Relaxed structures: K0.5Ag0.5Ta0.5Nb0.5O3/PbTiO3 on K0.5Ag0.5Ta0.5Nb0.5O3(001)

Each layer is strained to the substrate's lattice, and an alloy is one ordered cell. In a superlattice, the layers' middles were held while the interfaces relaxed.

A superlattice of the two layers (Ag6K5Nb5O72Pb13Ta6Ti13), relaxed in r2SCAN:
120
Lattice="5.601 0 0 0 5.601 0 0.0002 0 47.324" pbc="T T T"
O 4.244 1.418 0.015
O 4.25 4.173 0.02
Ta 5.523 0.003 0.083
Ti 2.676 2.805 0.094
O 0.032 0.005 2.018
K 2.8 0.001 1.997
O 2.765 2.797 2.004
Ag 5.581 2.805 1.976
Nb 0.067 0.001 4.022
O 1.378 1.412 4.013
O 4.179 1.384 3.986
Ta 2.867 2.801 3.973
O 1.387 4.199 4.006
O 4.188 4.209 3.978
K 2.818 0 5.982
Ag 0.028 2.802 5.985
O 2.796 2.805 5.976
O 5.595 5.594 5.987
Ta 0 0 7.965
O 1.4 1.4 7.963
O 4.2 1.398 7.958
Nb 2.801 2.8 7.965
O 1.401 4.203 7.972
O 4.201 4.201 7.968
K 2.801 0 9.957
O 5.599 0.008 9.955
Ag 0 2.8 9.957
O 2.804 2.795 9.959
Nb 0 0 11.948
Ta 2.801 2.8 11.948
O 1.402 4.202 11.941
O 4.2 4.201 11.945
O 1.401 1.4 11.95
O 4.199 1.399 11.955
K 2.801 0 13.939
Ag 0 2.801 13.939
O 2.797 2.806 13.937
O 0.003 5.593 13.941
O 1.368 1.435 15.888
O 4.186 1.403 15.921
Nb 2.816 2.737 15.926
O 1.42 4.237 15.932
Ta 0.022 5.541 15.928
O 4.201 4.207 15.956
O 0.019 0.066 17.912
Ag 0.043 2.789 17.905
O 2.726 2.767 17.917
K 2.834 5.576 17.891
O 4.311 4.073 19.811
Nb 0.104 0.011 19.906
O 4.026 1.242 19.924
Ta 2.896 2.793 19.902
O 1.515 4.331 19.911
O 1.248 1.541 19.96
O 2.823 2.84 21.869
O 5.472 5.541 21.866
Ag 0.109 2.83 22.006
Pb 2.996 0.015 22.051
Ti 0.16 0.006 23.846
O 1.33 1.412 23.789
O 4.104 1.364 23.849
Ti 2.934 2.814 23.835
O 1.357 4.21 23.849
O 4.125 4.218 23.892
Pb 3.064 0.023 25.821
O 5.535 0.021 25.8
Pb 0.256 2.816 25.773
O 2.667 2.769 25.799
O 4.125 1.379 27.735
O 4.126 4.216 27.716
Ti 0.132 0.008 27.771
O 1.326 1.411 27.823
Ti 2.947 2.805 27.762
O 1.322 4.183 27.798
Pb 2.956 0.009 29.724
Pb 0.196 2.811 29.728
O 2.812 2.805 29.72
O 5.448 5.592 29.723
O 1.399 1.402 31.583
O 1.402 4.203 31.583
Ti 0 0 31.681
Ti 2.801 2.8 31.681
O 4.199 1.398 31.78
O 4.203 4.199 31.78
O 0.133 0 33.637
Pb 2.811 0 33.637
O 2.667 2.801 33.637
Pb 5.591 2.8 33.637
O 4.199 1.398 35.493
O 4.203 4.199 35.493
Ti 0 0 35.592
Ti 2.801 2.8 35.592
O 1.399 1.402 35.691
O 1.402 4.203 35.691
Pb 2.791 0 37.547
O 5.468 0 37.547
Pb 0.01 2.801 37.547
O 2.934 2.8 37.547
O 1.475 1.385 39.434
O 1.468 4.209 39.433
Ti 5.479 0 39.494
Ti 2.695 2.801 39.501
O 4.276 1.414 39.556
O 4.269 4.193 39.557
O 0.146 0.001 41.463
Pb 2.568 0.007 41.459
O 2.871 2.796 41.459
Pb 5.339 2.802 41.458
Ti 5.471 0.001 43.397
O 1.489 1.372 43.441
O 4.286 1.413 43.401
Ti 2.655 2.804 43.448
O 1.485 4.224 43.438
O 4.284 4.187 43.397
Pb 2.585 0.01 45.35
O 2.919 2.8 45.375
Pb 5.342 2.806 45.379
O 0.081 5.595 45.375
O 1.456 1.387 47.295
O 1.458 4.211 47.304
